TiMn2Te6 (C2/m)

The starting structure is a guess, made by putting other elements into another crystal's structure, and relaxing or resizing it with learned potentials.

How was it computed?
Structure relaxed by rev-vdW-DF2 in the program VASP. Also run on that structure: the hybrid HSE06 (VASP), r2SCAN+rVV10 (VASP) and TM (VASP).

Computing times, on virtual CPUs of a shared Intel Xeon server
Method | k-points | One run
rev-vdW-DF2 (VASP) | 8×4×8 | not given
r2SCAN+rVV10 (VASP) | 8×4×8 | not given
TM (VASP) | 8×4×8 | not given
HSE06 (VASP) | 5×2×5 | not given
PBEsol+DMFT (w2dynamics) | 10×4×10 | 11 min on 16 CPUs
One run is the wall time to compute the 9-atom cell from scratch, at fixed geometry with those k-points, plus any analysis of its bands, orbitals and charges, which differs between methods. DMFT's k-points and times are for primitive cells, which can have fewer atoms, and one run covers its bands and all the iterations of its loop.

The formation energy's elemental references include antiferromagnetic fcc Mn. TM is Tao and Mo's meta-GGA, which comes from an expansion of the density matrix. The density of states is a broadened average over interpolated bands, and can be 20% or more from the value at the Fermi level itself. The spins were started parallel, and another order may lie lower. The k-mesh alone can make changes of about 3% in the density of states, so its trend here is hardly resolved.

Where are the atoms?
The crystal is monoclinic, C2/m (No. 12), with a = 16.669 Å, b = 3.726 Å, c = 7.946 Å, β = 109.2°. Its sites are Ti 2a (0, 0, 0); Mn 4i (0.6603, 0, 0.321); Te 4i (0.1739, 0, 0.093), 4i (0.1699, 0, 0.564), 4i (0.4938, 0, 0.253).

What does the calculation predict?
Property | Method and value
Formation energy (eV/atom) | rev-vdW-DF2 gives −0.353
Spin moment per atom (μB) | rev-vdW-DF2 gives 0.54, HSE06 gives 0.67, r2SCAN+rVV10 gives 0.67, TM gives 0.57
Volume per atom (Å³) | rev-vdW-DF2 gives 25.90
Density of states at E_F (states/eV per atom) | rev-vdW-DF2 gives 0.57, r2SCAN+rVV10 gives 0.50, TM gives 0.49

It has no band gap in rev-vdW-DF2, and the states at the Fermi level are mainly Mn d, Ti d and Te p. Dynamical mean-field theory (PBEsol+DMFT in w2dynamics; U = 6 eV and J = 0.76 eV on Mn d; U = 3.7 eV and J = 0.57 eV on Ti d; a static U of 2 eV on Te p) describes the paramagnet at 600 K. Such results depend on U and J, and some true Mott insulators stay metals. The paramagnet is a metal whose carriers scatter strongly off the large moments of Mn, so no mass enhancement is given. It has unscreened d moments of up to 2.9 μB.